Relaxed structures from a DFT study of a Si vacancy near the interface of SiO2 on Si(001) under 1.5% biaxial compression

They can include metastable forms and reference structures, such as a clean host or a free molecule. Learned potentials proposed many of the starting structures, and made any amorphous part.

A periodic cell (H6O69Si132, charge -4), relaxed in r2SCAN:
207
Lattice="10.7253 0 0 0 10.7253 0 0.5164 0.1638 30.357" pbc="T T T"
O 2.753 8.049 0.133
O 8.171 2.64 0.236
Si 4.348 4.009 0.672
Si 1.615 6.969 0.657
Si 3.867 9.152 0.667
Si 1.282 1.307 0.792
Si 7.128 1.505 0.835
Si 7.332 7.253 0.82
Si 8.999 8.953 0.815
Si 9.273 3.701 0.868
Si 2.758 5.284 1.883
Si 2.782 0.012 2.031
Si 8.183 5.411 2.026
Si 0.08 8.061 2.042
Si 5.469 8.057 2.002
Si 5.584 2.704 2.127
Si 8.156 10.651 2.183
Si 10.715 2.545 2.254
Si 4.124 6.633 3.323
Si 4.153 1.34 3.416
Si 1.442 4 3.393
Si 1.424 9.397 3.434
Si 6.887 4.065 3.483
Si 9.544 6.664 3.462
Si 6.706 9.385 3.501
Si 9.447 1.216 3.634
Si 2.778 7.988 4.739
Si 2.792 2.675 4.781
Si 0.14 5.324 4.841
Si 5.465 5.37 4.804
Si 8.13 8.014 4.8
Si 8.132 2.657 4.897
Si 0.111 10.635 4.935
Si 5.423 10.737 4.881
Si 1.458 1.328 6.2
Si 4.132 4.016 6.173
Si 9.509 3.991 6.227
Si 1.442 6.705 6.214
Si 6.803 6.694 6.219
Si 4.083 9.331 6.182
Si 6.796 1.309 6.278
Si 9.447 9.304 6.27
Si 10.834 2.632 7.598
Si 5.464 2.698 7.58
Si 2.809 5.365 7.559
Si 8.181 5.356 7.584
Si 5.468 8.064 7.585
Si 2.755 10.683 7.572
Si 10.734 7.924 7.655
Si 8.077 10.611 7.672
Si 4.111 1.339 8.904
Si 1.469 4.005 8.921
Si 1.382 9.342 8.936
Si 9.469 1.278 8.966
Si 6.798 4.056 8.953
Si 4.174 6.674 8.956
Si 9.299 6.731 9.125
Si 6.838 9.191 9.131
Si 10.825 5.34 10.246
Si 5.459 10.739 10.249
Si 2.84 2.707 10.307
Si 8.155 2.693 10.313
Si 2.799 8.052 10.29
Si 5.714 5.585 10.373
Si 10.744 10.611 10.362
Si 7.507 7.426 10.876
Si 9.258 9.148 11.519
Si 1.46 1.312 11.606
Si 4.275 4.117 11.585
Si 1.458 6.659 11.632
Si 6.767 1.354 11.669
Si 9.52 4.047 11.688
Si 4.144 9.434 11.661
Si 5.727 8.057 12.684
Si 8.132 5.583 12.803
Si 10.749 7.982 12.916
Si 8.114 10.647 12.926
Si 10.902 2.675 12.983
Si 2.921 5.395 12.989
Si 5.5 2.781 13.083
Si 2.805 10.778 13.05
Si 9.46 1.29 14.202
Si 4.359 6.87 14.192
Si 1.406 9.292 14.211
Si 1.578 4.016 14.339
Si 6.956 4.199 14.336
Si 6.743 9.368 14.348
Si 9.497 6.656 14.4
Si 4.155 1.411 14.484
Si 10.741 10.578 15.519
Si 8.231 2.681 15.628
Si 2.842 8.065 15.561
Si 10.952 5.346 15.699
Si 5.736 5.7 15.711
Si 8.144 8.069 15.745
Si 5.5 10.748 15.811
Si 3.03 2.939 15.884
O 1.086 0.822 16.312
Si 9.96 3.619 16.887
Si 4.215 4.591 16.951
Si 1.818 6.498 16.959
Si 3.926 9.496 17.034
Si 9.267 9.607 17.027
Si 7.158 1.162 17.051
Si 0.822 2.005 17.376
O 2.339 2.592 17.412
Si 6.825 7.031 17.405
O 3.032 5.568 17.563
O 8.238 10.766 17.603
H 3.009 10.383 17.808
O 4.989 4.01 18.282
H 9.589 3.977 18.272
O 1.14 7.16 18.31
O 6.667 1.948 18.423
O 9.843 8.89 18.415
Si 5.283 8.396 18.539
O 11.029 1.282 18.751
Si 6.237 3.368 19.044
O 9.49 6.321 19.145
Si 10.522 7.575 19.07
O 7.502 4.379 19.17
Si 7.899 5.961 19.289
O 5.889 9.664 19.459
O 4.666 7.395 19.736
Si 10.705 1.255 20.307
O 5.725 3.117 20.56
O 10.964 7.984 20.591
O 9.122 1.171 20.714
O 4.513 0.8 20.945
O 7.648 6.286 20.911
Si 5.513 10.255 20.907
O 0.672 10.641 20.923
O 0.559 2.603 20.96
O 3.153 2.989 21.26
Si 4.473 7.542 21.327
Si 4.615 2.345 21.414
Si 10.768 9.276 21.52
O 6.861 10.759 21.637
O 2.962 7.138 21.742
O 9.17 9.49 21.746
Si 8.436 0.205 21.822
O 1.442 4.914 21.78
O 4.787 9.076 21.761
Si 1.683 3.3 21.856
O 5.438 6.578 22.198
Si 6.952 6.042 22.345
Si 2.264 6.001 22.639
O 6.937 4.484 22.828
O 5.124 2.495 22.957
O 0.751 9.06 22.952
O 8.667 0.802 23.309
O 1.479 2.708 23.349
O 3.4 5.15 23.421
O 7.653 6.871 23.565
Si 6.144 3.443 23.786
O 1.342 6.661 23.786
H 1.942 3.102 24.096
Si 0.664 8.064 24.207
O 7.154 2.498 24.613
O 9.871 7.755 24.593
Si 7.997 1.126 24.734
O 5.315 4.286 24.898
Si 3.879 5.009 24.948
Si 8.452 7.114 24.948
O 7.037 10.622 25.213
O 1.4 8.743 25.45
O 2.743 4.075 25.636
O 3.986 6.455 25.638
O 8.631 5.708 25.745
O 9.206 1.354 25.777
O 7.746 8.178 25.946
O 5.259 8.743 26.073
Si 6.735 9.405 26.248
H 2.872 10.558 26.371
O 0.736 2.619 26.47
Si 4.402 7.542 26.766
Si 2.087 9.385 26.765
Si 9.965 2.173 26.941
Si 2.014 3.478 26.957
O 9.144 3.538 27.229
Si 8.823 5.127 27.253
O 3.071 8.23 27.366
O 3.058 2.502 27.695
O 5.174 4.085 27.723
O 0.954 9.817 27.819
O 6.862 9.987 27.753
O 1.62 4.703 27.917
O 5.245 6.751 27.895
O 5.339 1.378 28.026
O 10.043 5.936 27.96
O 7.457 5.342 28.067
O 10.095 1.181 28.203
Si 4.518 2.729 28.357
Si 5.895 5.367 28.445
Si 6.074 0.174 28.852
Si 0.552 5.43 28.906
Si 10.823 10.637 28.93
O 1.323 6.626 29.645
O 9.757 9.628 29.588
O 4.993 9.986 29.626
H 7.563 7.186 29.736
O 7.106 0.865 29.857
O 4.424 2.993 29.937
O 10.686 4.344 29.922
O 5.68 5.246 30.038
O 1.049 0.431 30.103
H 2.332 2.523 30.275

A periodic cell (H6O69Si132, charge -4), relaxed in r2SCAN:
207
Lattice="10.7253 0 0 0 10.7253 0 0.5164 0.1638 30.357" pbc="T T T"
O 2.801 8.083 0.133
O 8.207 2.688 0.238
Si 4.39 4.052 0.678
Si 1.657 7.011 0.66
Si 3.91 9.189 0.671
Si 1.318 1.341 0.776
Si 7.171 1.548 0.841
Si 7.379 7.296 0.839
Si 9.047 8.996 0.816
Si 9.313 3.743 0.873
Si 2.806 5.331 1.896
Si 2.827 0.058 2.015
Si 8.24 5.458 2.038
Si 0.13 8.114 2.042
Si 5.517 8.11 2.013
Si 5.633 2.754 2.139
Si 0.041 2.589 2.242
Si 8.213 10.7 2.18
Si 4.185 6.681 3.342
Si 4.192 1.382 3.412
Si 1.486 4.038 3.393
Si 1.489 9.443 3.431
Si 6.931 4.132 3.496
Si 9.601 6.724 3.466
Si 6.769 9.436 3.502
Si 9.49 1.284 3.632
Si 2.868 8.057 4.745
Si 2.836 2.716 4.783
Si 0.192 5.373 4.839
Si 5.521 5.428 4.838
Si 8.187 8.067 4.8
Si 5.476 0.062 4.875
Si 8.198 2.751 4.898
Si 0.164 10.69 4.909
Si 1.503 1.369 6.196
Si 6.841 1.397 6.236
Si 4.177 4.055 6.181
Si 1.535 6.743 6.179
Si 6.872 6.76 6.247
Si 4.18 9.377 6.22
Si 9.512 9.367 6.247
Si 9.559 4.081 6.263
Si 0.151 2.684 7.588
Si 5.507 2.743 7.589
Si 2.864 5.403 7.572
Si 0.142 8.004 7.581
Si 2.813 10.723 7.561
Si 8.156 10.739 7.596
Si 8.267 5.48 7.656
Si 5.601 8.148 7.659
Si 4.148 1.367 8.908
Si 1.506 4.033 8.924
Si 1.428 9.416 8.934
Si 9.547 1.314 8.962
Si 6.88 4.086 8.951
Si 4.217 6.751 8.958
Si 9.499 6.902 9.125
Si 7.024 9.375 9.133
Si 2.81 2.67 10.31
Si 8.168 2.668 10.314
Si 10.863 5.361 10.256
Si 2.784 8.058 10.294
Si 5.487 10.762 10.255
Si 5.615 5.472 10.356
Si 10.64 10.502 10.366
Si 8.782 8.657 10.902
Si 1.401 1.24 11.559
Si 4.208 4.05 11.635
Si 7.055 6.902 11.598
Si 4.135 9.437 11.642
Si 6.781 1.337 11.7
Si 9.535 4.025 11.664
Si 1.451 6.671 11.669
Si 10.556 7.989 12.722
Si 8.106 10.429 12.715
Si 5.514 8.065 12.93
Si 10.859 2.594 12.966
Si 2.855 5.347 13.017
Si 8.171 5.381 13.019
Si 2.736 10.721 13.037
Si 5.455 2.712 13.101
Si 9.372 1.135 14.073
Si 1.267 9.202 14.115
Si 1.509 3.95 14.342
Si 4.208 6.776 14.331
Si 6.855 4.074 14.44
Si 9.531 6.684 14.409
Si 6.764 9.399 14.368
Si 4.091 1.344 14.482
Si 10.679 10.525 15.468
Si 8.202 2.531 15.574
Si 2.684 8.034 15.583
Si 10.894 5.285 15.714
Si 8.117 8.039 15.748
Si 5.686 5.65 15.787
Si 5.437 10.7 15.831
Si 2.983 2.891 15.875
O 1.027 0.785 16.243
Si 9.886 3.533 16.848
Si 4.154 4.526 16.995
Si 1.745 6.437 16.996
Si 3.835 9.452 17.028
Si 9.239 9.57 17.029
Si 7.114 1.098 17.06
Si 0.768 1.941 17.337
O 2.284 2.527 17.393
Si 6.783 7.028 17.416
O 2.97 5.511 17.582
O 8.189 10.704 17.621
H 2.943 10.353 17.816
H 9.45 3.867 18.22
O 4.902 3.929 18.334
O 6.655 1.932 18.412
O 1.099 7.09 18.361
O 9.827 8.854 18.414
Si 5.218 8.383 18.536
O 10.991 1.213 18.715
Si 6.197 3.33 19.059
O 9.443 6.285 19.145
Si 10.478 7.538 19.093
O 7.434 4.377 19.164
Si 7.848 5.951 19.296
O 5.811 9.666 19.445
O 4.634 7.375 19.741
Si 10.702 1.223 20.279
O 5.739 3.055 20.586
O 10.905 7.955 20.616
O 9.124 1.162 20.705
O 0.589 2.573 20.902
O 7.615 6.284 20.916
Si 5.489 10.237 20.915
O 0.667 10.611 20.902
O 4.482 0.773 21.001
O 3.165 2.992 21.281
Si 4.45 7.519 21.334
Si 4.612 2.322 21.451
Si 10.756 9.264 21.531
O 6.857 10.742 21.603
O 2.933 7.132 21.746
Si 8.425 0.215 21.822
Si 1.675 3.283 21.836
O 1.427 4.896 21.765
O 4.792 9.044 21.774
O 9.167 9.503 21.788
O 5.405 6.541 22.2
Si 6.929 6.033 22.354
Si 2.234 5.988 22.635
O 6.938 4.474 22.828
O 0.771 9.058 22.949
O 5.124 2.487 22.991
O 8.633 0.854 23.293
O 1.44 2.689 23.325
O 3.373 5.152 23.424
O 7.616 6.872 23.574
Si 6.141 3.452 23.805
O 1.297 6.641 23.774
H 1.898 3.079 24.077
Si 0.65 8.058 24.199
O 9.842 7.788 24.551
Si 8.003 1.157 24.741
O 7.148 2.523 24.654
O 5.316 4.323 24.895
Si 3.874 5.036 24.946
Si 8.44 7.13 24.942
O 7.06 10.639 25.216
O 1.381 8.708 25.46
O 2.755 4.095 25.644
O 3.988 6.489 25.626
O 8.653 5.731 25.74
O 9.23 1.388 25.763
O 7.747 8.19 25.952
O 5.27 8.777 26.082
Si 6.751 9.428 26.257
H 2.866 10.553 26.299
O 0.76 2.642 26.483
Si 2.088 9.393 26.744
Si 4.412 7.568 26.762
Si 9.983 2.201 26.939
Si 2.037 3.503 26.971
O 9.166 3.569 27.228
Si 8.852 5.16 27.252
O 3.082 8.255 27.363
O 3.088 2.533 27.709
O 5.209 4.112 27.729
O 0.975 9.86 27.802
O 6.895 10.021 27.755
O 1.651 4.735 27.923
O 5.26 6.774 27.884
O 5.368 1.41 28.037
O 10.077 5.971 27.95
O 7.487 5.384 28.066
O 10.101 1.208 28.199
Si 4.549 2.761 28.37
Si 5.925 5.4 28.444
Si 6.113 0.21 28.86
Si 0.584 5.473 28.906
Si 10.845 10.67 28.921
O 1.363 6.663 29.649
O 9.788 9.651 29.578
O 5.04 10.011 29.629
H 7.609 7.218 29.758
O 7.141 0.911 29.863
O 4.459 3.032 29.949
O 10.71 4.391 29.92
O 5.715 5.287 30.038
O 1.072 0.469 30.091
H 2.36 2.555 30.252

A periodic cell (H6O69Si132, charge -4), relaxed in r2SCAN:
207
Lattice="10.7253 0 0 0 10.7253 0 0.5164 0.1638 30.357" pbc="T T T"
O 2.765 8.054 0.134
O 8.173 2.644 0.231
Si 4.359 4.023 0.672
Si 1.622 6.978 0.653
Si 3.869 9.174 0.659
Si 1.272 1.304 0.783
Si 7.128 1.51 0.833
Si 7.331 7.256 0.817
Si 9.002 8.957 0.83
Si 9.272 3.71 0.858
Si 2.767 5.295 1.883
Si 2.777 0.028 2.031
Si 8.191 5.418 2.028
Si 0.101 8.074 2.045
Si 5.484 8.09 2
Si 5.593 2.717 2.131
Si 10.713 2.552 2.25
Si 8.162 10.668 2.188
Si 4.148 6.645 3.32
Si 4.163 1.344 3.415
Si 1.452 4 3.383
Si 6.901 4.067 3.505
Si 9.558 6.678 3.452
Si 1.419 9.425 3.455
Si 6.722 9.404 3.517
Si 9.453 1.229 3.645
Si 2.828 8.033 4.726
Si 2.792 2.677 4.781
Si 0.151 5.327 4.824
Si 5.487 5.396 4.807
Si 8.166 8.033 4.804
Si 5.452 0.048 4.893
Si 8.102 2.615 4.933
Si 10.791 10.62 4.972
Si 1.5 6.711 6.148
Si 1.446 1.331 6.191
Si 4.144 4.031 6.154
Si 9.519 3.976 6.199
Si 6.787 6.768 6.215
Si 4.172 9.318 6.199
Si 9.323 9.388 6.348
Si 6.867 1.207 6.369
Si 5.48 2.681 7.524
Si 2.853 5.405 7.546
Si 8.177 5.374 7.514
Si 10.827 8.019 7.505
Si 2.817 10.712 7.522
Si 10.794 2.603 7.602
Si 5.741 8.316 7.681
Si 7.663 10.222 8.032
Si 9.342 1.173 8.835
Si 4.264 6.819 8.828
Si 4.176 1.321 8.903
Si 1.48 4.004 8.858
Si 6.84 4.024 8.895
Si 9.503 6.712 8.918
Si 1.441 9.38 8.883
Si 8.036 8.251 9.919
Si 5.697 10.659 10.008
Si 2.839 2.689 10.239
Si 10.876 5.342 10.229
Si 5.537 5.428 10.24
Si 2.855 8.086 10.237
Si 10.812 10.725 10.247
Si 8.173 2.647 10.261
Si 6.951 6.825 11.496
Si 9.422 9.304 11.5
Si 4.237 9.532 11.5
Si 1.488 1.337 11.589
Si 6.721 1.341 11.579
Si 9.531 4.022 11.615
Si 4.201 4.053 11.603
Si 1.504 6.693 11.585
Si 5.531 8.128 12.842
Si 10.781 7.989 12.886
Si 8.094 10.681 12.866
Si 10.896 2.674 12.962
Si 2.883 5.388 12.982
Si 8.192 5.414 12.953
Si 2.85 10.762 12.987
Si 5.49 2.739 13.064
Si 9.447 1.289 14.176
Si 1.417 9.32 14.185
Si 1.557 4.005 14.335
Si 4.258 6.828 14.278
Si 6.873 4.127 14.403
Si 9.517 6.7 14.404
Si 6.788 9.393 14.352
Si 4.139 1.394 14.47
Si 10.73 10.586 15.498
Si 8.225 2.649 15.635
Si 2.785 8.086 15.6
Si 10.937 5.341 15.691
Si 5.717 5.698 15.75
Si 8.144 8.074 15.763
Si 5.499 10.749 15.8
Si 3.017 2.927 15.875
O 1.067 0.833 16.3
Si 9.937 3.621 16.882
Si 4.188 4.576 16.967
Si 1.786 6.495 16.979
Si 3.926 9.506 17.035
Si 9.271 9.618 17.032
Si 7.15 1.149 17.064
Si 0.803 2.009 17.372
O 2.319 2.596 17.407
Si 6.811 7.049 17.419
O 2.999 5.554 17.56
O 8.229 10.757 17.623
H 3.027 10.425 17.792
O 4.946 3.992 18.305
H 9.555 3.987 18.26
O 1.12 7.134 18.34
O 6.645 1.95 18.419
O 9.853 8.893 18.411
Si 5.274 8.416 18.553
O 11.007 1.285 18.743
Si 6.212 3.364 19.052
O 9.464 6.326 19.149
Si 10.503 7.575 19.087
O 7.472 4.386 19.156
Si 7.874 5.965 19.296
O 5.869 9.689 19.469
O 4.663 7.408 19.744
Si 10.693 1.266 20.304
O 5.724 3.108 20.572
O 10.937 7.991 20.606
O 9.111 1.19 20.713
O 0.559 2.615 20.943
O 7.625 6.283 20.913
Si 5.497 10.271 20.923
O 0.657 10.649 20.917
O 4.488 0.808 20.964
O 3.147 3.01 21.257
Si 4.465 7.551 21.337
Si 4.601 2.354 21.428
Si 10.75 9.291 21.528
O 6.847 10.784 21.639
O 2.951 7.148 21.74
O 9.152 9.512 21.749
Si 8.422 0.229 21.827
O 1.429 4.928 21.775
O 4.782 9.084 21.772
Si 1.674 3.315 21.851
O 5.427 6.584 22.206
Si 6.94 6.045 22.355
Si 2.249 6.014 22.64
O 6.924 4.487 22.832
O 5.105 2.507 22.97
O 0.738 9.08 22.955
O 8.656 0.832 23.308
O 1.465 2.717 23.34
O 3.383 5.165 23.422
O 7.651 6.876 23.562
Si 6.128 3.453 23.798
O 1.322 6.678 23.778
H 1.922 3.108 24.092
Si 0.654 8.082 24.211
O 7.134 2.505 24.625
O 9.86 7.78 24.594
Si 7.985 1.137 24.74
O 5.301 4.307 24.9
Si 3.859 5.02 24.952
Si 8.447 7.123 24.95
O 7.031 10.623 25.199
O 1.402 8.756 25.446
O 2.727 4.072 25.627
O 3.959 6.466 25.643
O 8.637 5.715 25.738
O 9.195 1.365 25.778
O 7.728 8.18 25.943
O 5.243 8.753 26.066
Si 6.722 9.412 26.244
H 2.854 10.574 26.39
O 0.73 2.616 26.48
Si 4.388 7.554 26.768
Si 2.073 9.395 26.775
Si 9.956 2.176 26.949
Si 2.007 3.481 26.958
O 9.139 3.546 27.228
Si 8.824 5.136 27.251
O 3.06 8.242 27.372
O 3.059 2.512 27.692
O 5.168 4.102 27.718
O 6.856 10.001 27.741
O 0.925 9.812 27.815
O 1.62 4.714 27.907
O 5.241 6.764 27.889
O 5.344 1.399 28.021
O 10.044 5.948 27.953
O 7.454 5.358 28.054
O 10.073 1.177 28.204
Si 4.518 2.744 28.358
Si 5.894 5.381 28.44
Si 6.071 0.188 28.847
Si 0.553 5.44 28.902
Si 10.8 10.632 28.934
O 1.326 6.634 29.641
O 9.737 9.621 29.594
O 4.983 9.999 29.606
H 7.574 7.205 29.729
O 7.108 0.867 29.852
O 4.423 3.01 29.936
O 10.683 4.346 29.905
O 5.687 5.26 30.032
O 1.033 0.426 30.098
H 2.325 2.511 30.256

A periodic cell (H6O69Si132, charge -3, net moment 1 μB), relaxed in r2SCAN:
207
Lattice="10.7253 0 0 0 10.7253 0 0.5164 0.1638 30.357" pbc="T T T"
O 2.748 8.041 0.149
O 8.165 2.635 0.247
Si 4.344 4.01 0.665
Si 1.606 6.958 0.651
Si 3.862 9.152 0.66
Si 1.259 1.282 0.777
Si 7.12 1.495 0.83
Si 7.309 7.234 0.822
Si 8.981 8.939 0.814
Si 9.273 3.698 0.858
Si 2.754 5.28 1.887
Si 2.771 0.01 2.027
Si 8.181 5.404 2.03
Si 0.073 8.053 2.037
Si 5.458 8.056 2.011
Si 5.577 2.698 2.124
Si 10.714 2.541 2.25
Si 8.148 10.647 2.183
Si 4.113 6.627 3.339
Si 4.143 1.337 3.412
Si 1.439 3.994 3.393
Si 1.412 9.395 3.43
Si 6.875 4.059 3.49
Si 9.541 6.661 3.463
Si 6.701 9.384 3.504
Si 9.445 1.209 3.629
Si 2.755 7.987 4.749
Si 2.785 2.669 4.785
Si 0.135 5.318 4.836
Si 5.46 5.368 4.808
Si 8.125 8.011 4.802
Si 8.128 2.642 4.899
Si 0.105 10.63 4.936
Si 5.414 10.736 4.876
Si 1.451 1.323 6.2
Si 4.125 4.014 6.17
Si 9.508 3.983 6.219
Si 1.417 6.699 6.223
Si 6.799 6.694 6.217
Si 4.071 9.335 6.176
Si 6.786 1.294 6.28
Si 9.439 9.301 6.272
Si 10.829 2.628 7.598
Si 5.455 2.692 7.575
Si 8.18 5.348 7.573
Si 2.799 5.362 7.556
Si 5.459 8.07 7.576
Si 2.747 10.681 7.573
Si 10.712 7.927 7.673
Si 8.074 10.601 7.681
Si 4.104 1.34 8.901
Si 1.468 4 8.918
Si 6.804 4.041 8.938
Si 4.161 6.683 8.942
Si 1.377 9.339 8.94
Si 9.463 1.276 8.969
Si 9.284 6.7 9.142
Si 6.816 9.184 9.14
Si 5.456 10.751 10.247
Si 2.843 2.711 10.304
Si 8.158 2.695 10.316
Si 10.835 5.335 10.251
Si 5.713 5.583 10.328
Si 2.799 8.056 10.293
Si 10.734 10.604 10.36
Si 7.489 7.405 10.919
Si 1.46 1.312 11.607
Si 4.285 4.126 11.584
Si 1.463 6.663 11.634
Si 9.25 9.142 11.554
Si 6.77 1.361 11.669
Si 9.533 4.041 11.689
Si 4.141 9.449 11.656
Si 5.738 8.103 12.69
Si 8.172 5.593 12.81
Si 10.764 7.987 12.93
Si 8.117 10.663 12.937
Si 10.914 2.677 12.99
Si 2.93 5.402 12.986
Si 5.509 2.79 13.082
Si 2.812 10.79 13.053
Si 9.474 1.297 14.208
Si 4.383 6.868 14.18
Si 1.421 9.302 14.215
Si 1.591 4.021 14.34
Si 6.963 4.214 14.33
Si 9.515 6.67 14.419
Si 6.759 9.388 14.366
Si 4.16 1.423 14.484
Si 2.868 8.07 15.546
Si 10.756 10.585 15.526
Si 8.245 2.699 15.621
Si 10.966 5.348 15.701
Si 5.75 5.711 15.714
Si 8.154 8.08 15.756
Si 5.501 10.762 15.813
Si 3.038 2.948 15.89
O 1.101 0.84 16.302
Si 9.972 3.625 16.891
Si 7.162 1.182 17.045
Si 4.224 4.601 16.953
Si 1.831 6.511 16.951
Si 3.934 9.501 17.032
Si 9.278 9.624 17.035
Si 0.832 2.009 17.383
O 2.347 2.602 17.415
Si 6.836 7.039 17.411
O 3.042 5.582 17.557
O 8.248 10.79 17.587
H 2.998 10.382 17.787
O 5.002 4.03 18.28
H 9.593 3.992 18.269
O 1.145 7.193 18.282
O 6.669 1.965 18.412
O 9.842 8.906 18.421
Si 5.288 8.404 18.543
O 11.033 1.274 18.745
Si 6.246 3.381 19.047
O 9.504 6.333 19.134
Si 10.533 7.592 19.067
O 7.517 4.387 19.161
Si 7.916 5.966 19.294
O 5.896 9.674 19.451
O 4.67 7.402 19.731
Si 10.715 1.258 20.308
O 5.735 3.126 20.558
O 10.983 7.993 20.584
O 9.133 1.177 20.715
O 4.522 0.81 20.932
O 0.573 2.614 20.939
O 7.661 6.287 20.909
Si 5.52 10.265 20.903
O 0.683 10.647 20.926
O 3.164 3.002 21.25
Si 4.479 7.549 21.325
Si 4.622 2.353 21.41
Si 10.778 9.281 21.521
O 6.869 10.767 21.628
O 2.97 7.142 21.741
O 9.177 9.491 21.732
Si 8.444 0.207 21.82
Si 1.692 3.307 21.846
O 1.449 4.921 21.778
O 4.793 9.084 21.752
O 5.45 6.586 22.189
Si 6.961 6.045 22.345
Si 2.272 6.006 22.64
O 6.939 4.489 22.828
O 5.13 2.497 22.953
O 0.748 9.06 22.956
O 8.673 0.792 23.311
O 1.484 2.703 23.333
O 3.408 5.154 23.42
O 7.666 6.874 23.561
Si 6.148 3.444 23.785
O 1.352 6.666 23.789
H 1.951 3.086 24.082
Si 0.669 8.065 24.212
O 7.159 2.496 24.608
O 9.881 7.749 24.611
Si 7.994 1.12 24.731
O 5.317 4.28 24.902
Si 3.879 5.002 24.947
Si 8.456 7.112 24.95
O 7.028 10.619 25.208
O 1.407 8.752 25.451
O 2.742 4.061 25.63
O 8.623 5.703 25.747
O 3.981 6.442 25.651
O 9.197 1.341 25.785
O 7.742 8.174 25.945
O 5.251 8.738 26.075
Si 6.729 9.4 26.241
H 2.858 10.564 26.413
O 0.73 2.607 26.474
Si 4.396 7.537 26.769
Si 2.08 9.378 26.779
Si 9.958 2.161 26.943
Si 2.008 3.469 26.947
O 9.142 3.529 27.238
Si 8.816 5.118 27.251
O 3.067 8.223 27.377
O 3.049 2.497 27.698
O 5.165 4.083 27.732
O 6.856 9.984 27.748
O 0.936 9.786 27.837
O 1.616 4.696 27.909
O 5.242 6.752 27.904
O 5.332 1.38 28.039
O 10.033 5.931 27.964
O 7.455 5.334 28.075
O 10.088 1.169 28.21
Si 4.506 2.728 28.36
Si 5.892 5.366 28.443
Si 6.07 0.168 28.845
Si 0.548 5.422 28.894
Si 10.796 10.612 28.93
O 1.318 6.616 29.644
O 9.719 9.605 29.588
O 4.991 9.978 29.626
H 7.548 7.174 29.738
O 7.102 0.851 29.86
O 4.402 2.996 29.943
O 10.688 4.337 29.921
O 5.679 5.245 30.042
O 1.001 0.387 30.134
H 2.309 2.476 30.236
